Relaxed crystal structures

Mn2PtB2 (Cmmm), relaxed in r2SCAN:
{"group": "Cmmm", "cell": {"a": 3.046, "b": 10.675, "c": 3.287}, "sites": [["Pt", "2a", 0, 0, 0], ["Mn", "4j", 0, 0.358, 0.5], ["B", "4i", 0, 0.2084, 0]]}

Mn2PtB2 (Cmmm), no spin, relaxed in r2SCAN:
{"group": "Cmmm", "cell": {"a": 2.877, "b": 11.554, "c": 2.833}, "sites": [["Pt", "2a", 0, 0, 0], ["Mn", "4j", 0, 0.3423, 0.5], ["B", "4i", 0, 0.2052, 0]]}

Mn4PtB4 (Immm), relaxed in r2SCAN:
{"group": "Immm", "cell": {"a": 2.984, "b": 18.606, "c": 3.078}, "sites": [["Pt", "2a", 0, 0, 0], ["Mn", "4g", 0, 0.413, 0], ["Mn", "4h", 0, 0.2069, 0.5], ["B", "4g", 0, 0.1221, 0], ["B", "4h", 0, 0.3241, 0.5]]}

Mn9Pt2B8 (Immm), relaxed in r2SCAN:
{"group": "Immm", "cell": {"a": 2.973, "b": 40.012, "c": 3.077}, "sites": [["Mn", "2a", 0, 0, 0], ["Pt", "4g", 0, 0.4607, 0], ["Mn", "4g", 0, 0.0797, 0], ["Mn", "4h", 0, 0.3648, 0.5], ["Mn", "4h", 0, 0.1754, 0.5], ["Mn", "4g", 0, 0.27, 0], ["B", "4g", 0, 0.4043, 0], ["B", "4h", 0, 0.1207, 0.5], ["B", "4h", 0, 0.3101, 0.5], ["B", "4g", 0, 0.2152, 0]]}

W7Mn2Pt3 (P4/mmm), relaxed in r2SCAN:
{"group": "P4/mmm", "cell": {"a": 3.206, "c": 18.124}, "sites": [["Pt", "1a", 0, 0, 0], ["Mn", "2h", 0.5, 0.5, 0.0774], ["Pt", "2g", 0, 0, 0.1587], ["W", "2h", 0.5, 0.5, 0.2444], ["W", "2g", 0, 0, 0.3268], ["W", "2h", 0.5, 0.5, 0.4135], ["W", "1b", 0, 0, 0.5]]}

Mn3PtB4 (Pmmm), relaxed in r2SCAN:
{"group": "Pmmm", "cell": {"a": 3.014, "b": 3.123, "c": 8.085}, "sites": [["Pt", "1a", 0, 0, 0], ["Mn", "2t", 0.5, 0.5, 0.2], ["Mn", "1g", 0, 0.5, 0.5], ["B", "2q", 0, 0, 0.2805], ["B", "2s", 0.5, 0, 0.393]]}

Mn9Pt2B8 (Pbam), relaxed in r2SCAN:
{"group": "Pbam", "cell": {"a": 11.337, "b": 11.018, "c": 3.007}, "sites": [["Mn", "2a", 0, 0, 0], ["Mn", "4g", 0.2941, 0.3917, 0], ["Pt", "4g", 0.0406, 0.3779, 0], ["Mn", "4g", 0.1695, 0.1582, 0], ["Mn", "4h", 0.4776, 0.3174, 0.5], ["Mn", "4h", 0.3383, 0.048, 0.5], ["B", "4h", 0.1596, 0.3213, 0.5], ["B", "4h", 0.1317, 0.0182, 0.5], ["B", "4h", 0.293, 0.243, 0.5], ["B", "4g", 0.361, 0.2021, 0]]}

Mn9Pt2B8 (I-4m2), relaxed in r2SCAN:
{"group": "I-4m2", "cell": {"a": 3.008, "c": 40.212}, "sites": [["Mn", "2a", 0, 0, 0], ["Pt", "4e", 0, 0, 0.4605], ["Mn", "4e", 0, 0, 0.0802], ["Mn", "4f", 0, 0.5, 0.8645], ["Mn", "4f", 0, 0.5, 0.1754], ["Mn", "4e", 0, 0, 0.2301], ["B", "4e", 0, 0, 0.4038], ["B", "4f", 0, 0.5, 0.1211], ["B", "4f", 0, 0.5, 0.81], ["B", "4e", 0, 0, 0.2843]]}
